Relaxed structures from a DFT study of S substituting for Ni at the (111) twin boundary in MnP-type NiSi

They can include metastable forms and reference structures, such as a clean host or a free molecule. Learned potentials proposed many of the starting structures, and made any amorphous part.

A periodic cell (Ni119SSi120), relaxed in r2SCAN with the first 42 atoms held:
240
Lattice="10.3848 6.2326 0 -7.9396 6.2326 0 0 0 25.4229" pbc="T T T"
Ni 0.103 1.314 0
Ni -0.793 5.013 0
Ni 5.316 5.013 0
Ni -1.729 7.547 0
Ni 4.38 7.547 0
Ni 3.484 11.246 0
Si -4.029 7.242 1.133
Si 2.079 7.241 1.133
Si 8.188 7.241 1.133
Ni 2.18 2.553 1.3
Si -0.035 3.245 1.3
Si -2.482 4.264 1.333
Si 3.626 4.264 1.333
Ni 0.349 8.785 1.3
Ni 6.457 8.785 1.3
Si -1.867 9.478 1.3
Si 4.241 9.478 1.3
Si 1.794 10.497 1.333
Ni -4.705 5.041 1.553
Ni 1.403 5.041 1.553
Ni 7.512 5.041 1.553
Si -6.441 6.582 1.653
Si -0.333 6.581 1.653
Si 5.776 6.581 1.653
Si -6.441 6.582 23.769
Si -0.333 6.581 23.769
Si 5.776 6.581 23.769
Ni -4.705 5.041 23.87
Ni 1.403 5.041 23.87
Ni 7.512 5.041 23.87
Ni 2.18 2.553 24.123
Si -0.035 3.245 24.123
Si -2.482 4.264 24.09
Si 3.626 4.264 24.09
Ni 0.349 8.785 24.123
Ni 6.457 8.785 24.123
Si -1.867 9.478 24.123
Si 4.241 9.478 24.123
Si 1.794 10.497 24.09
Si -4.029 7.242 24.29
Si 2.079 7.241 24.29
Si 8.188 7.241 24.29
Ni -2.552 6.248 2.481
Ni 3.556 6.249 2.477
Ni 9.663 6.246 2.482
Ni -1.696 2.527 2.755
Ni -3.526 8.758 2.754
Ni 2.578 8.759 2.75
Si 2.138 2.17 3.494
Si 0.305 8.409 3.498
Si 6.418 8.407 3.498
Ni 0.429 3.694 3.66
Ni -1.404 9.928 3.668
Ni 4.706 9.928 3.654
Si -4.285 5.476 3.801
Si 1.819 5.482 3.796
Si 7.93 5.478 3.805
Si -1.82 4.499 3.883
Si 4.288 4.502 3.872
Si 2.454 10.728 3.88
Ni -6.52 6.238 3.992
Ni -0.412 6.243 3.996
Ni 5.7 6.242 3.991
Si -0.299 1.535 4.238
Si -2.131 7.767 4.245
Si 3.978 7.769 4.229
Ni -4.384 7.475 4.974
Ni 1.719 7.479 4.977
Ni 7.834 7.479 4.981
Ni -3.534 3.74 5.231
Ni 2.569 3.737 5.214
Ni 0.739 9.969 5.234
Si 0.311 3.438 5.943
Si 4.585 9.661 5.932
Si -1.515 9.667 5.952
Ni -1.396 4.969 6.171
Ni 4.716 4.965 6.151
Ni 2.88 11.19 6.16
Si -6.109 6.722 6.292
Si -0.003 6.732 6.305
Si 6.111 6.728 6.299
Si -3.646 5.73 6.382
Si 2.453 5.726 6.357
Si 8.569 5.73 6.384
Ni -0.42 1.265 6.523
Ni -2.26 7.499 6.539
Ni 3.854 7.495 6.503
Si -2.124 2.798 6.738
Si 3.976 2.802 6.709
Si 2.147 9.019 6.74
Ni 1.713 2.484 7.442
Ni 6.006 8.729 7.43
Ni -0.11 8.715 7.459
Ni -5.364 4.966 7.692
Ni 0.73 4.983 7.705
Ni 6.849 4.977 7.711
Si 4.596 4.683 8.443
Si 2.764 10.913 8.444
Si -1.515 4.695 8.462
Ni 2.87 6.225 8.627
Ni -3.246 6.21 8.71
Ni 8.986 6.213 8.69
Si 0.002 1.737 8.809
Si -5.501 6.958 8.84
Si -1.823 7.965 8.819
Si 4.294 7.96 8.776
Si 0.635 6.974 8.897
Si 6.758 6.993 8.856
Ni -2.235 2.534 9.02
Ni 3.848 2.509 8.974
Ni 2.029 8.756 9.027
Si -3.963 4.033 9.194
Si 2.159 4.058 9.165
Si 0.317 10.278 9.197
Ni 4.151 9.91 9.93
Ni -0.117 3.705 9.96
Ni 5.976 3.709 9.966
Ni 5.03 6.227 10.144
Ni -7.225 6.205 10.203
Ni -1.108 6.219 10.226
Si 2.794 6.006 10.931
Si -3.34 5.822 11.049
Si 8.89 5.894 11.037
Ni -5.106 7.342 11.071
Ni 7.155 7.438 11.122
Si 4.366 2.709 11.227
Ni 1.031 7.444 11.157
Si 0.643 1.949 11.382
Si -1.796 2.991 11.405
Ni -4.032 3.641 11.402
Ni 2.079 3.698 11.378
Si -1.156 8.206 11.397
Si 4.905 8.152 11.377
Si 2.484 9.26 11.39
Ni 0.285 9.923 11.402
Si -5.772 5.178 11.576
Si 0.37 5.244 11.579
Si 6.522 5.27 11.561
Ni -1.058 1.22 12.711
S 3.761 4.292 12.712
Ni -1.936 4.906 12.711
Ni -2.839 7.362 12.711
Ni 3.179 7.513 12.711
Ni 2.331 11.172 12.711
Si -5.771 5.178 13.847
Si 0.372 5.244 13.844
Si 6.523 5.269 13.862
Si 0.644 1.948 14.04
Si -1.796 2.99 14.018
Ni -4.032 3.64 14.02
Ni 2.08 3.697 14.046
Si -1.156 8.204 14.026
Si 4.906 8.151 14.044
Si 2.484 9.261 14.033
Ni 0.285 9.922 14.021
Si 4.367 2.709 14.197
Ni 1.032 7.444 14.267
Ni 7.157 7.437 14.302
Si -3.339 5.821 14.373
Si 8.891 5.893 14.386
Ni -5.105 7.341 14.353
Si 2.795 6.006 14.492
Ni -7.225 6.204 15.221
Ni -1.107 6.218 15.198
Ni 5.03 6.227 15.279
Ni -0.116 3.704 15.463
Ni 5.977 3.708 15.457
Ni 4.152 9.909 15.493
Si -3.962 4.032 16.228
Si 0.317 10.277 16.225
Si 2.16 4.058 16.257
Ni -2.234 2.534 16.401
Ni 3.849 2.509 16.448
Ni 2.03 8.756 16.395
Si 0.636 6.974 16.526
Si 0.002 1.736 16.614
Si -5.5 6.958 16.583
Si 6.759 6.993 16.567
Si -1.822 7.963 16.604
Si 4.294 7.96 16.647
Ni -3.246 6.209 16.713
Ni 8.986 6.213 16.733
Ni 2.87 6.224 16.796
Si -1.514 4.693 16.961
Si 4.597 4.682 16.98
Si 2.765 10.912 16.979
Ni -5.363 4.965 17.731
Ni 0.731 4.983 17.718
Ni 6.85 4.977 17.712
Ni 1.713 2.483 17.981
Ni -0.109 8.715 17.964
Ni 6.006 8.729 17.993
Si -2.123 2.798 18.684
Si 3.976 2.801 18.714
Si 2.148 9.019 18.683
Ni -0.42 1.264 18.9
Ni -2.261 7.498 18.885
Ni 3.854 7.494 18.92
Si -3.647 5.73 19.041
Si 8.569 5.73 19.039
Si 2.454 5.726 19.066
Si -6.109 6.721 19.131
Si -0.003 6.732 19.118
Si 6.111 6.728 19.123
Ni -1.396 4.969 19.252
Ni 4.717 4.965 19.272
Ni 2.881 11.19 19.262
Si 0.311 3.438 19.48
Si -1.515 9.666 19.471
Si 4.585 9.661 19.491
Ni -3.534 3.74 20.191
Ni 2.569 3.737 20.209
Ni 0.739 9.969 20.189
Ni -4.385 7.474 20.45
Ni 1.718 7.479 20.447
Ni 7.833 7.479 20.441
Si -0.299 1.536 21.185
Si -2.132 7.768 21.178
Si 3.978 7.77 21.194
Ni -6.519 6.238 21.43
Ni -0.412 6.243 21.426
Ni 5.7 6.242 21.431
Si -1.819 4.5 21.539
Si 2.454 10.728 21.542
Si 4.288 4.502 21.55
Si -4.284 5.476 21.622
Si 1.819 5.481 21.628
Si 7.93 5.478 21.618
Ni 0.428 3.694 21.764
Ni -1.404 9.928 21.755
Ni 4.707 9.928 21.77
Si 2.137 2.17 21.929
Si 0.305 8.409 21.926
Si 6.418 8.407 21.925
Ni -1.697 2.527 22.668
Ni -3.526 8.758 22.669
Ni 2.579 8.759 22.673
Ni -2.551 6.248 22.942
Ni 3.557 6.249 22.946
Ni 9.663 6.246 22.941

A periodic cell (Ni119SSi120), relaxed in r2SCAN with the first 42 atoms held:
240
Lattice="10.3848 6.2326 0 -7.9396 6.2326 0 0 0 25.4229" pbc="T T T"
Ni 0.103 1.314 0
Ni -0.793 5.013 0
Ni 5.316 5.013 0
Ni -1.729 7.547 0
Ni 4.38 7.547 0
Ni 3.484 11.246 0
Si -4.029 7.242 1.133
Si 2.079 7.241 1.133
Si 8.188 7.241 1.133
Ni 2.18 2.553 1.3
Si -0.035 3.245 1.3
Si -2.482 4.264 1.333
Si 3.626 4.264 1.333
Ni 0.349 8.785 1.3
Ni 6.457 8.785 1.3
Si -1.867 9.478 1.3
Si 4.241 9.478 1.3
Si 1.794 10.497 1.333
Ni -4.705 5.041 1.553
Ni 1.403 5.041 1.553
Ni 7.512 5.041 1.553
Si -6.441 6.582 1.653
Si -0.333 6.581 1.653
Si 5.776 6.581 1.653
Si -6.441 6.582 23.769
Si -0.333 6.581 23.769
Si 5.776 6.581 23.769
Ni -4.705 5.041 23.87
Ni 1.403 5.041 23.87
Ni 7.512 5.041 23.87
Ni 2.18 2.553 24.123
Si -0.035 3.245 24.123
Si -2.482 4.264 24.09
Si 3.626 4.264 24.09
Ni 0.349 8.785 24.123
Ni 6.457 8.785 24.123
Si -1.867 9.478 24.123
Si 4.241 9.478 24.123
Si 1.794 10.497 24.09
Si -4.029 7.242 24.29
Si 2.079 7.241 24.29
Si 8.188 7.241 24.29
Ni -2.557 6.246 2.486
Ni 3.554 6.25 2.48
Ni 9.665 6.251 2.482
Ni -1.697 2.529 2.755
Ni -3.528 8.761 2.755
Ni 2.577 8.76 2.755
Si 2.134 2.178 3.498
Si 0.304 8.406 3.499
Si 6.415 8.415 3.502
Ni 0.423 3.7 3.668
Ni -1.403 9.931 3.661
Ni 4.702 9.93 3.665
Si -4.291 5.482 3.808
Si 1.815 5.486 3.803
Si 7.926 5.49 3.805
Si -1.83 4.497 3.89
Si 4.283 4.503 3.875
Si 2.451 10.736 3.876
Ni -6.522 6.248 4.002
Ni -0.417 6.242 3.999
Ni 5.694 6.247 3.992
Si -0.305 1.541 4.249
Si -2.134 7.772 4.243
Si 3.97 7.768 4.241
Ni -4.389 7.481 4.979
Ni 1.711 7.48 4.989
Ni 7.824 7.49 4.986
Ni 2.562 3.746 5.222
Ni 0.732 9.978 5.223
Ni -3.552 3.747 5.25
Si -1.524 9.684 5.944
Si 4.572 9.665 5.945
Si 0.307 3.446 5.954
Ni 4.706 4.984 6.146
Ni -1.405 4.966 6.171
Ni 2.87 11.205 6.152
Si -6.112 6.738 6.315
Si -0.014 6.73 6.313
Si 6.101 6.742 6.304
Si -3.655 5.739 6.403
Si 2.441 5.726 6.391
Si 8.561 5.74 6.383
Ni -0.429 1.275 6.536
Ni -2.268 7.504 6.529
Ni 3.835 7.497 6.526
Si 3.975 2.815 6.714
Si 2.134 9.035 6.737
Si -2.145 2.798 6.756
Ni -0.123 8.729 7.446
Ni 1.711 2.506 7.46
Ni 5.972 8.722 7.465
Ni -5.383 4.974 7.695
Ni 0.724 4.983 7.732
Ni 6.841 4.995 7.71
Si 4.572 4.704 8.422
Si 2.724 10.928 8.426
Si -1.549 4.716 8.458
Ni 2.839 6.208 8.706
Ni 8.951 6.226 8.697
Si -0.002 1.748 8.822
Ni -3.287 6.237 8.757
Si 4.261 7.934 8.805
Si -1.853 7.986 8.796
Si -5.5 6.99 8.867
Si 0.617 6.995 8.882
Si 6.726 6.983 8.9
Ni -2.264 2.543 9.04
Ni 3.864 2.551 8.975
Ni 2.014 8.771 9.025
Si 2.137 4.032 9.237
Si -3.982 4.051 9.2
Si 0.303 10.286 9.203
Ni 5.974 3.723 9.921
Ni 4.142 9.919 9.887
Ni -0.162 3.737 9.959
Ni -7.258 6.221 10.168
Ni 4.973 6.194 10.211
Ni -1.13 6.269 10.209
Si 8.865 5.885 11.046
Si -3.23 5.753 11.053
Si 2.745 5.927 11.058
Ni 1.014 7.467 11.14
Ni 7.12 7.423 11.157
Si 0.554 2.008 11.338
Si 4.273 3.128 11.331
Si -1.836 2.98 11.433
Ni -4.07 3.674 11.413
Ni 1.994 3.773 11.448
Si -1.198 8.241 11.371
Si 4.897 8.171 11.367
Si 2.467 9.225 11.406
Ni 0.253 9.936 11.418
Si -5.967 5.039 11.618
Si 6.449 5.227 11.582
Si 0.308 5.297 11.586
S -4.84 7.163 11.94
Ni -1.051 1.197 12.717
Ni 4.155 4.936 12.727
Ni 3.225 7.463 12.723
Ni 2.334 11.131 12.75
Ni -1.908 4.9 12.779
Ni -2.815 7.448 12.759
Si 0.398 5.205 13.846
Si 6.481 5.207 13.847
Si -5.743 5.143 13.891
Si 0.665 1.967 14.019
Si -1.787 2.95 14.04
Ni -4.004 3.659 14.035
Ni 2.116 3.668 14.024
Ni 0.288 9.909 14.021
Si 4.343 3.036 14.053
Si -1.142 8.201 14.079
Si 4.93 8.178 14.056
Si 2.492 9.203 14.054
Ni -5.016 7.38 14.232
Ni 1.059 7.408 14.286
Ni 7.148 7.405 14.281
Si -3.281 5.826 14.449
Si 2.792 5.876 14.388
Si 8.887 5.879 14.389
Ni -7.2 6.207 15.197
Ni -1.076 6.202 15.214
Ni 5.015 6.197 15.217
Ni -0.113 3.687 15.47
Ni 6.008 3.696 15.495
Ni 4.163 9.902 15.52
Si -3.944 4.031 16.244
Si 2.167 4.035 16.226
Si 0.337 10.272 16.233
Ni -2.23 2.509 16.404
Ni 3.877 2.504 16.392
Ni 2.044 8.748 16.412
Si -5.463 6.966 16.523
Si 0.651 6.968 16.543
Si 6.752 6.963 16.538
Si 0.022 1.715 16.599
Si -1.811 7.95 16.62
Si 4.292 7.931 16.624
Ni 2.877 6.199 16.733
Ni 8.986 6.209 16.724
Ni -3.218 6.199 16.757
Si -1.498 4.669 16.971
Si 4.6 4.674 16.977
Si 2.765 10.919 16.978
Ni -5.363 4.976 17.715
Ni 0.751 4.967 17.714
Ni 6.858 4.967 17.718
Ni 1.73 2.475 17.96
Ni -0.1 8.71 17.973
Ni 6.002 8.709 17.968
Si -2.124 2.782 18.687
Si 3.985 2.782 18.679
Si 2.158 9.021 18.691
Ni -0.415 1.254 18.89
Ni -2.247 7.484 18.901
Ni 3.861 7.483 18.903
Si 2.465 5.722 19.043
Si 8.576 5.724 19.039
Si -3.645 5.72 19.052
Si -6.1 6.722 19.116
Si 0.009 6.717 19.115
Si 6.116 6.717 19.115
Ni -1.387 4.955 19.255
Ni 4.721 4.951 19.261
Ni 2.892 11.191 19.262
Si 0.321 3.422 19.469
Si -1.512 9.653 19.475
Si 4.597 9.658 19.476
Ni -3.53 3.728 20.194
Ni 2.577 3.731 20.187
Ni 0.745 9.966 20.19
Ni -4.381 7.473 20.44
Ni 1.726 7.472 20.443
Ni 7.836 7.47 20.442
Si -0.296 1.531 21.178
Si -2.128 7.764 21.185
Si 3.98 7.764 21.186
Ni -6.514 6.237 21.427
Ni -0.406 6.237 21.425
Ni 5.701 6.236 21.425
Si -1.816 4.496 21.541
Si 4.288 4.495 21.542
Si 2.459 10.728 21.542
Si -4.283 5.474 21.62
Si 1.824 5.473 21.619
Si 7.933 5.473 21.618
Ni 0.432 3.689 21.755
Ni -1.401 9.924 21.758
Ni 4.709 9.922 21.761
Si 2.143 2.17 21.924
Si 0.311 8.404 21.924
Si 6.42 8.4 21.925
Ni -1.693 2.524 22.668
Ni -3.525 8.757 22.669
Ni 2.583 8.757 22.669
Ni -2.551 6.246 22.942
Ni 3.556 6.245 22.942
Ni 9.664 6.246 22.939

A periodic cell (Ni119SSi120), relaxed in r2SCAN with the first 42 atoms held:
240
Lattice="10.3848 6.2326 0 -7.9396 6.2326 0 0 0 25.4229" pbc="T T T"
Ni 0.103 1.314 0
Ni -0.793 5.013 0
Ni 5.316 5.013 0
Ni -1.729 7.547 0
Ni 4.38 7.547 0
Ni 3.484 11.246 0
Si -4.029 7.242 1.133
Si 2.079 7.241 1.133
Si 8.188 7.241 1.133
Ni 2.18 2.553 1.3
Si -0.035 3.245 1.3
Si -2.482 4.264 1.333
Si 3.626 4.264 1.333
Ni 0.349 8.785 1.3
Ni 6.457 8.785 1.3
Si -1.867 9.478 1.3
Si 4.241 9.478 1.3
Si 1.794 10.497 1.333
Ni -4.705 5.041 1.553
Ni 1.403 5.041 1.553
Ni 7.512 5.041 1.553
Si -6.441 6.582 1.653
Si -0.333 6.581 1.653
Si 5.776 6.581 1.653
Si -6.441 6.582 23.769
Si -0.333 6.581 23.769
Si 5.776 6.581 23.769
Ni -4.705 5.041 23.87
Ni 1.403 5.041 23.87
Ni 7.512 5.041 23.87
Ni 2.18 2.553 24.123
Si -0.035 3.245 24.123
Si -2.482 4.264 24.09
Si 3.626 4.264 24.09
Ni 0.349 8.785 24.123
Ni 6.457 8.785 24.123
Si -1.867 9.478 24.123
Si 4.241 9.478 24.123
Si 1.794 10.497 24.09
Si -4.029 7.242 24.29
Si 2.079 7.241 24.29
Si 8.188 7.241 24.29
Ni -2.551 6.247 2.479
Ni 3.556 6.247 2.483
Ni 9.664 6.247 2.48
Ni -1.696 2.527 2.752
Ni -3.525 8.757 2.755
Ni 2.582 8.757 2.756
Si 2.146 2.175 3.501
Si 0.314 8.403 3.503
Si 6.414 8.406 3.497
Ni 0.434 3.696 3.662
Ni -1.401 9.926 3.665
Ni 4.704 9.926 3.667
Si -4.286 5.48 3.804
Si 1.827 5.476 3.811
Si 7.93 5.477 3.802
Si -1.821 4.498 3.88
Si 4.287 4.497 3.879
Si 2.454 10.731 3.878
Ni -6.516 6.24 3.99
Ni -0.406 6.238 4.001
Ni 5.698 6.24 3.993
Si -0.296 1.54 4.232
Si -2.125 7.767 4.237
Si 3.975 7.763 4.245
Ni -4.377 7.48 4.985
Ni 1.722 7.465 4.995
Ni 7.829 7.476 4.973
Ni -3.542 3.737 5.231
Ni 2.579 3.739 5.236
Ni 0.741 9.969 5.234
Si 0.321 3.443 5.948
Si -1.519 9.661 5.948
Si 4.591 9.659 5.951
Ni -1.391 4.961 6.16
Ni 4.719 4.963 6.154
Ni 2.889 11.194 6.152
Si -6.105 6.735 6.293
Si 0.006 6.716 6.321
Si 6.111 6.725 6.303
Si -3.643 5.729 6.386
Si 2.462 5.71 6.418
Si 8.572 5.729 6.379
Ni -0.422 1.26 6.504
Ni -2.248 7.49 6.522
Ni 3.851 7.487 6.53
Si -2.132 2.788 6.723
Si 2.149 9.022 6.737
Si 3.984 2.796 6.758
Ni 1.733 2.504 7.441
Ni -0.11 8.719 7.458
Ni 5.996 8.716 7.462
Ni -5.366 4.979 7.702
Ni 0.746 4.965 7.747
Ni 6.859 4.976 7.702
Si -1.541 4.687 8.431
Si 4.595 4.691 8.44
Si 2.759 10.908 8.43
Si 0.017 1.733 8.748
Ni -3.242 6.216 8.714
Ni 2.871 6.197 8.726
Ni 8.98 6.217 8.693
Si -5.468 7.005 8.822
Si 4.279 7.944 8.816
Si -1.83 7.955 8.803
Si 0.649 6.984 8.874
Si 6.748 6.97 8.876
Ni -2.25 2.527 9.006
Ni 2.043 8.758 9.022
Ni 3.845 2.583 9.056
Si -3.967 4.041 9.204
Si 0.344 10.284 9.195
Si 2.1 4.052 9.385
Ni -0.162 3.68 9.928
Ni 6.046 3.705 9.898
Ni 4.152 9.923 9.932
Ni -7.185 6.201 10.146
Ni -1.073 6.193 10.189
Ni 5.023 6.197 10.203
Si 8.907 5.87 11.045
Ni -4.888 7.342 10.996
Si -3.251 5.816 11.066
Si 2.81 5.802 11.084
Ni 1.073 7.414 11.124
Ni 7.142 7.403 11.123
Si 0.322 1.878 11.238
Si 4.396 3.038 11.34
Si -1.863 3.026 11.418
Ni -4.042 3.655 11.412
Si -1.146 8.173 11.353
Si 4.921 8.172 11.363
Si 2.501 9.212 11.401
Ni 0.29 9.903 11.409
Si 0.441 5.183 11.494
Si -5.737 5.217 11.553
Si 6.497 5.211 11.569
S 2.02 2.349 12.453
Ni -1.18 1.21 12.739
Ni 4.239 4.927 12.727
Ni 3.241 7.438 12.705
Ni -2.843 7.461 12.711
Ni 2.352 11.155 12.708
Ni -1.943 4.929 12.765
Si -5.783 5.22 13.837
Si 0.375 5.229 13.784
Si 6.495 5.218 13.848
Si -1.851 3.006 14.032
Si 4.386 3.02 14.044
Ni -4.05 3.693 14.017
Si -1.156 8.2 14.04
Si 4.925 8.193 14.041
Si 2.495 9.214 14.004
Ni 0.287 9.908 14.02
Ni 2.084 3.696 14.125
Si 0.467 1.903 14.168
Ni 1.06 7.416 14.266
Ni 7.133 7.413 14.309
Ni -5.1 7.451 14.267
Si -3.354 5.9 14.372
Si 2.796 5.883 14.368
Si 8.897 5.867 14.389
Ni -1.103 6.208 15.173
Ni 5.011 6.213 15.203
Ni -7.202 6.202 15.272
Ni -0.145 3.71 15.467
Ni 6.009 3.708 15.5
Ni 4.143 9.934 15.476
Si -3.967 4.059 16.219
Si 0.324 10.287 16.227
Si 2.15 4.056 16.284
Ni -2.254 2.539 16.4
Ni 3.864 2.535 16.39
Ni 2.024 8.759 16.385
Si -5.465 6.997 16.55
Si 0.626 6.972 16.519
Si 6.738 6.98 16.547
Si -1.825 7.949 16.596
Si 4.278 7.965 16.605
Si -0.009 1.748 16.672
Ni -3.24 6.217 16.724
Ni 2.864 6.225 16.717
Ni 8.97 6.22 16.732
Si -1.521 4.698 16.968
Si 4.591 4.7 16.97
Si 2.746 10.907 16.985
Ni -5.379 4.987 17.707
Ni 0.725 4.987 17.726
Ni 6.844 4.981 17.715
Ni 1.72 2.489 17.997
Ni -0.121 8.718 17.955
Ni 5.993 8.726 17.961
Si -2.133 2.797 18.684
Si 3.98 2.8 18.677
Si 2.138 9.02 18.676
Ni -0.431 1.262 18.917
Ni -2.258 7.496 18.89
Ni 3.849 7.496 18.89
Si -3.655 5.731 19.035
Si 2.456 5.734 19.039
Si 8.562 5.73 19.042
Si -6.114 6.722 19.126
Si -0.004 6.736 19.115
Si 6.105 6.732 19.116
Ni -1.4 4.969 19.254
Ni 4.711 4.966 19.258
Ni 2.878 11.191 19.265
Si 0.306 3.44 19.489
Si -1.522 9.665 19.471
Si 4.586 9.667 19.469
Ni -3.541 3.742 20.186
Ni 2.571 3.742 20.192
Ni 0.735 9.971 20.187
Ni -4.387 7.48 20.436
Ni 1.719 7.48 20.44
Ni 7.826 7.48 20.442
Si -0.3 1.536 21.193
Si -2.133 7.768 21.179
Si 3.974 7.769 21.178
Ni -6.519 6.238 21.431
Ni -0.412 6.243 21.424
Ni 5.697 6.243 21.425
Si -1.822 4.499 21.538
Si 4.287 4.501 21.542
Si 2.451 10.729 21.542
Si -4.288 5.48 21.617
Si 1.822 5.482 21.62
Si 7.927 5.48 21.619
Ni 0.431 3.696 21.767
Ni -1.404 9.927 21.756
Ni 4.702 9.928 21.755
Si 2.141 2.173 21.924
Si 0.307 8.408 21.924
Si 6.413 8.41 21.924
Ni -1.698 2.528 22.671
Ni -3.528 8.759 22.666
Ni 2.581 8.759 22.668
Ni -2.553 6.248 22.94
Ni 3.557 6.248 22.942
Ni 9.662 6.246 22.942
